Relaxed point defects in Zn3Te2Se (Cc)

Each is one defect in a periodic cell, named by the atoms that it adds and removes. Nearby atoms may have rearranged, and its site needn't be the most stable one. Unless it was free, the lattice is the bulk crystal's, which may come from another functional.

One interstitial H atom (HSe8Te16Zn24, charge +1), loosely relaxed in r2SCAN+rVV10:
49
Lattice="-6.0499 6.2947 6.8519 -6.0499 -6.2947 6.8519 8.4873 6.2947 6.8502" pbc="T T T"
Zn -1.227 -0.951 3.448
Zn -1.189 2.987 3.581
Se -2.367 0.998 4.397
Te 1.292 3.152 4.385
Zn -6.034 -5.384 6.875
Zn -2.406 0.89 6.874
Zn -2.414 -3.043 6.986
Zn -5.899 -1.06 7.017
Zn -6.084 3.255 6.988
Zn 1.24 3.252 6.997
Zn -2.256 5.248 7.015
Zn 5.022 5.219 7.014
Se -3.575 -1.044 7.805
Te 0.056 1.058 7.799
Te -3.566 3.088 7.773
Te 3.714 3.092 7.803
Se 0.068 5.258 7.8
Se 7.335 5.267 7.823
Zn 0.104 5.45 10.24
Zn -3.604 -0.993 10.267
Zn -4.233 2.991 10.25
Zn 0.273 0.918 10.388
Zn -7.165 0.987 10.438
Zn 3.665 2.995 10.412
Zn -3.433 7.337 10.406
Zn 3.809 7.35 10.437
Zn -0.008 9.31 10.43
H -2.342 2.914 10.651
Te -1.154 -1.068 11.244
Se 2.548 0.974 11.247
Te -8.396 3.16 11.228
Te 2.526 5.213 11.24
Se -1.135 7.29 11.246
Te 2.475 9.456 11.23
Te -8.424 -1.126 11.25
Se -4.828 0.914 11.257
Te -0.814 3.178 11.342
Te -4.797 5.265 11.268
Zn -4.831 0.939 13.749
Zn -1.181 7.223 13.729
Zn -4.68 5.219 13.899
Zn -1.211 3.256 13.988
Te -9.619 1.05 14.657
Te -2.359 1.032 14.66
Te -5.987 3.094 14.665
Te 1.306 3.084 14.667
Se -2.359 5.281 14.672
Te 1.273 7.336 14.667
Zn -2.384 5.303 17.15

One interstitial H atom (HSe8Te16Zn24, charge -1), loosely relaxed in r2SCAN+rVV10:
49
Lattice="-6.0499 6.2947 6.8519 -6.0499 -6.2947 6.8519 8.4873 6.2947 6.8502" pbc="T T T"
Zn -1.3 -0.955 3.548
Zn -1.248 3.032 3.502
Se -2.41 1.042 4.423
Te 1.235 3.179 4.408
H -5.038 5.308 6.262
Zn -5.783 -5.837 6.723
Zn -5.775 3.842 6.801
Zn -2.44 0.924 6.893
Zn -2.448 -2.987 7.041
Zn 1.186 3.254 7.019
Zn 4.902 5.234 7.029
Zn -2.228 5.257 7.032
Zn -6.021 -1.059 7.106
Se -3.631 -1.003 7.838
Te 0.044 1.028 7.8
Te 3.668 3.072 7.805
Se 0.094 5.293 7.833
Te -3.495 3.103 7.865
Se 7.132 5.299 7.964
Zn -3.639 -0.952 10.317
Zn -7.137 1.043 10.344
Zn 0.015 5.349 10.314
Zn 0.125 1.051 10.417
Zn 3.607 3.034 10.423
Zn 3.769 7.316 10.42
Zn -0.045 9.3 10.415
Zn -3.656 3.021 10.469
Zn -3.474 7.345 10.504
Se 2.448 1.018 11.143
Te 2.45 9.449 11.135
Te -8.441 -1.058 11.231
Se -4.819 1.006 11.245
Te -1.175 -1.067 11.252
Te -8.458 3.14 11.284
Te -1.157 3.18 11.252
Te -4.83 5.233 11.254
Te 2.465 5.226 11.283
Se -1.148 7.296 11.277
Zn -4.846 0.97 13.721
Zn -1.066 7.251 13.776
Zn -1.093 3.258 13.885
Zn -4.616 5.236 13.868
Te -2.389 1.094 14.649
Te 1.377 2.948 14.608
Se -2.288 5.283 14.626
Te 1.389 7.524 14.604
Te -5.995 3.137 14.652
Te -9.535 1.089 14.753
Zn -2.432 5.345 17.098

One interstitial H atom (HSe16Te32Zn48, atomic moments summing to 0.6 μB), relaxed in r2SCAN+rVV10:
97
Lattice="-4.8312 0 13.703 7.2686 -12.5894 -0.0009 7.2686 12.5894 -0.0009" pbc="T T T"
Zn 7.45 -7.392 0.13
Zn 7.257 -3.049 0.111
Zn 3.853 -1.046 0.142
Zn 10.94 -1.049 0.119
Zn 3.641 3.305 0.113
Zn 10.981 3.277 0.12
Zn 7.449 5.292 0.128
Zn 7.357 9.825 0.058
Te 6.206 -9.587 0.877
Se 9.776 -7.278 0.935
Te 6.111 -5.264 0.93
Te 2.536 -3.183 0.944
Te 9.73 -3.216 0.932
Se 6.165 -1.006 0.936
Te 9.731 1.106 0.935
Te 6.118 3.146 0.929
Se 9.777 5.27 0.934
Te 6.194 7.467 0.874
Te 2.537 1.073 0.955
Se 13.202 -1.006 1.055
Zn 6.08 -0.941 3.414
Zn 2.442 5.352 3.413
Zn 9.712 5.352 3.411
Zn 6.073 -9.586 3.484
Zn 6.215 -5.252 3.55
Zn 9.681 -3.282 3.544
Zn 6.048 3.026 3.541
Zn 6.239 7.355 3.49
Zn 6.033 11.646 3.522
Zn 2.432 -3.283 3.555
Zn 2.584 1.055 3.577
Zn 9.847 1.064 3.553
Te 4.911 -7.381 4.339
Te 4.911 5.252 4.339
Se 8.533 -5.291 4.364
Te 4.915 -3.105 4.354
Te 1.263 -1.069 4.352
Te 8.542 -1.062 4.353
Se 4.911 1.008 4.361
Se 12.161 1.037 4.38
Te 1.273 3.193 4.357
Te 8.532 3.196 4.358
Se 8.543 7.301 4.359
Te 4.894 9.452 4.368
Zn 4.861 -11.626 6.846
Zn 1.231 -5.347 6.839
Zn 8.492 -5.349 6.84
Zn 4.864 0.946 6.839
Zn 5.014 -7.35 6.964
Zn 4.846 -3.011 6.967
Zn 1.377 -1.049 6.974
Zn 8.65 -1.049 6.97
Zn 1.218 3.283 6.97
Zn 8.479 3.285 6.969
Zn 5.016 5.251 6.964
Zn 4.846 9.557 6.969
Te 3.691 -9.469 7.784
Se 7.331 -7.301 7.786
Te 3.7 -5.231 7.773
Te 0.062 -3.181 7.78
Te 7.331 -3.177 7.774
Se 3.695 -1.003 7.788
Se 10.977 -1.007 7.759
Te 0.06 1.067 7.781
Te 7.329 1.064 7.775
Te 3.704 3.117 7.773
Se 7.332 5.294 7.786
Te 3.687 7.354 7.785
Zn 3.661 11.643 10.224
Zn 3.651 -0.944 10.267
Zn 0.02 5.349 10.263
Zn 7.291 5.351 10.262
Zn 3.639 -9.567 10.392
Zn 3.803 -5.248 10.396
Zn 0.003 -3.277 10.392
Zn 7.251 -3.278 10.386
Zn 0.166 1.046 10.4
Zn 7.434 1.055 10.393
Zn 3.652 3.019 10.39
Zn 3.802 7.33 10.402
Te 2.488 -7.358 11.208
Se 6.124 -5.291 11.21
Te 2.487 -3.112 11.201
Te -1.153 -1.067 11.219
Te 6.117 -1.061 11.208
Se 2.489 1.013 11.209
Se 9.76 1.001 11.169
Te -1.147 3.185 11.205
Te 6.131 3.19 11.206
Te 2.485 5.222 11.209
Se 6.122 7.302 11.21
Te 2.48 9.48 11.159
H -3.989 -1.038 13.303
Zn 2.546 -11.905 13.64
Zn -1.179 -5.367 13.685
Zn 6.152 -5.339 13.691
Zn 2.449 0.977 13.688

N in place of one Te atom (NSe8Te15Zn24, charge +1), relaxed in r2SCAN+rVV10:
48
Lattice="-6.0499 6.2947 6.8519 -6.0499 -6.2947 6.8519 8.4873 6.2947 6.8502" pbc="T T T"
Zn -1.304 -1.013 3.381
Zn -0.689 2.647 3.563
Se -2.281 0.983 4.425
N 0.453 3.97 4.567
Zn 0.951 3.478 6.462
Zn 4.952 5.211 6.901
Zn -2.472 -2.952 6.965
Zn -5.881 -1.064 7.036
Zn -2.431 0.841 6.955
Zn -6.065 3.25 7.019
Zn -2.097 5.214 7.075
Te 3.482 3.141 7.575
Te 0.068 1.182 7.666
Te -3.545 3.109 7.758
Se 7.261 5.238 7.756
Se 0.164 5.346 7.919
Se -3.644 -1.065 7.986
Zn -3.193 6.856 10.149
Zn 3.529 3.021 10.219
Zn 0.004 1.021 10.314
Zn -3.537 3.058 10.373
Zn 0.161 5.34 10.377
Zn 3.907 7.367 10.395
Zn -0.055 9.373 10.383
Zn -6.979 1.146 10.466
Zn -4.138 -1.196 10.568
Se 2.393 1.003 11.15
Te -1.39 -1.105 11.15
Te -8.523 3.119 11.175
Te -4.851 5.22 11.181
Se -1.104 7.299 11.223
Te 2.484 9.446 11.228
Se -4.69 1.116 11.284
Te -1.085 3.206 11.267
Te 2.604 5.25 11.269
Te -7.539 -1.287 11.379
Zn 2.388 0.86 13.644
Zn -1.219 7.317 13.735
Zn -4.824 1.026 13.755
Zn -4.698 5.312 13.804
Zn -1.146 3.204 13.9
Te -9.624 1.029 14.508
Te -6.018 3.186 14.618
Se -2.337 5.27 14.576
Te -2.344 1.048 14.657
Te 1.372 3.039 14.702
Te 1.248 7.345 14.678
Zn -2.915 5.318 16.893

N in place of one Te atom (NSe8Te15Zn24, atomic moments summing to 0.7 μB), loosely relaxed in r2SCAN+rVV10:
48
Lattice="-6.0499 6.2947 6.8519 -6.0499 -6.2947 6.8519 8.4873 6.2947 6.8502" pbc="T T T"
Zn -1.216 -0.964 3.549
Zn -1.226 3.085 3.683
Te 1.323 3.116 4.269
Se -2.38 1.029 4.395
Zn -2.436 0.933 6.888
Zn 1.165 3.278 6.906
Zn -5.847 -1.011 6.986
Zn -6.006 3.244 6.992
Zn 4.988 5.228 6.97
Zn -2.427 5.739 7.167
Se 0.006 5.322 7.742
Se -3.537 -1.122 7.78
Te 0.053 1.065 7.778
Te 3.658 3.112 7.772
Te -3.521 3.23 7.769
Se 7.318 5.238 7.853
Zn -3.396 7.363 9.895
Zn -3.653 -0.943 10.247
Zn 0.017 5.364 10.23
Zn -7.129 1.071 10.402
Zn 0.151 1.058 10.398
Zn -3.655 3.035 10.371
Zn 3.656 3.065 10.395
Zn 3.792 7.356 10.416
Zn 0.017 9.321 10.376
Te -4.733 5.328 11.098
Se -1.189 7.317 11.118
Te -1.156 -1.06 11.2
Se -4.79 1.024 11.194
Se 2.5 1.02 11.212
Te -1.147 3.198 11.2
Te 2.467 5.246 11.21
Te 2.482 9.493 11.216
Te -8.459 -0.979 11.337
Te -8.452 3.147 11.349
Zn 1.962 0.942 13.566
Zn -1.236 7.251 13.618
Zn -4.811 0.951 13.689
Zn -4.699 5.273 13.742
Zn -1.2 3.281 13.813
Zn -8.604 2.824 14.024
Te -2.345 1.066 14.638
Te -6.014 3.107 14.598
Se -2.378 5.289 14.615
Te 1.241 7.358 14.623
Te 1.3 3.157 14.712
N -9.093 1.116 14.83
Zn -2.375 5.333 17.104

N in place of one Te atom (NSe16Te31Zn48, charge -1), relaxed in r2SCAN+rVV10:
96
Lattice="-4.8312 0 13.703 7.2686 -12.5894 -0.0009 7.2686 12.5894 -0.0009" pbc="T T T"
Zn 7.288 -11.62 0.026
Zn 3.645 -5.338 0.002
Zn 10.864 -5.43 0.052
Zn 7.234 -3.017 0.131
Zn 3.596 3.283 0.128
Zn 7.426 5.228 0.131
Zn 7.234 9.571 0.125
Zn 7.437 -7.375 0.168
Zn 11.054 -1.069 0.157
Zn 3.753 -0.987 0.177
Zn 10.946 3.271 0.172
Te 2.463 -3.163 0.93
Te 9.724 -3.217 0.945
Te 6.103 3.108 0.943
Se 9.754 5.288 0.947
Te 6.09 7.34 0.939
Te 6.102 -5.235 0.957
Se 6.096 -0.989 0.952
Se 13.375 -1.005 0.96
Te 9.745 1.061 0.956
Te 6.157 -9.485 1.066
Se 9.71 -7.368 1.082
Te 2.443 1.118 1.06
Zn 6.02 -0.863 3.44
Zn 9.755 5.342 3.44
Zn 2.406 -3.194 3.549
Zn 6.064 11.667 3.469
Zn 6.206 -5.251 3.599
Zn 9.654 -3.376 3.569
Zn 9.937 1.064 3.593
Zn 6.032 3.013 3.579
Zn 6.176 7.303 3.564
Zn 6.656 -9.505 3.739
Zn 2.229 1.579 3.741
Zn 2.152 4.819 3.685
Te 8.538 -1.073 4.342
Se 4.751 1.068 4.344
Te 4.982 -7.432 4.356
Se 8.534 -5.435 4.367
Te 4.903 -3.086 4.356
Te 1.282 -0.933 4.35
Se 12.285 1.111 4.363
N 1.259 3.187 4.373
Te 8.54 3.179 4.354
Te 4.79 5.192 4.354
Se 8.539 7.322 4.356
Te 4.888 9.471 4.356
Zn 1.235 3.224 6.349
Zn 4.878 -11.649 6.822
Zn 8.455 -5.397 6.838
Zn 1.222 -5.346 6.842
Zn 4.844 0.978 6.807
Zn 5.026 -7.343 6.965
Zn 4.833 -3.006 6.973
Zn 8.636 -1.062 6.966
Zn 1.345 -1.026 6.969
Zn 8.482 3.274 6.969
Zn 4.999 5.213 6.968
Zn 4.829 9.562 6.97
Se 7.366 -7.416 7.691
Te 0.088 1.148 7.697
Te 3.601 3.116 7.696
Te 3.693 -9.48 7.778
Te 3.693 -5.237 7.785
Te 0.053 -3.172 7.786
Te 7.325 -3.207 7.786
Se 3.683 -0.994 7.788
Se 10.959 -1.002 7.786
Te 7.312 1.057 7.779
Se 7.323 5.287 7.794
Te 3.679 7.347 7.78
Zn 0.025 5.307 10.185
Zn 3.651 -0.945 10.264
Zn 0.176 1.094 10.331
Zn 3.622 3.025 10.335
Zn 7.281 5.346 10.275
Zn 3.652 11.652 10.269
Zn 3.624 -9.578 10.386
Zn 3.803 -5.254 10.413
Zn 7.264 -3.31 10.406
Zn -0.015 -3.24 10.407
Zn 7.429 1.039 10.406
Zn 3.802 7.34 10.395
Te 2.477 -7.366 11.237
Se 6.123 -5.338 11.231
Te 2.482 -3.11 11.213
Te 6.112 -1.085 11.228
Te -1.151 -1.006 11.227
Se 2.485 1.017 11.205
Se 9.747 1.007 11.235
Te -1.155 3.186 11.211
Te 6.112 3.178 11.225
Te 2.477 5.225 11.205
Se 6.12 7.317 11.221
Te 2.487 9.474 11.21
Zn 2.442 0.958 13.695
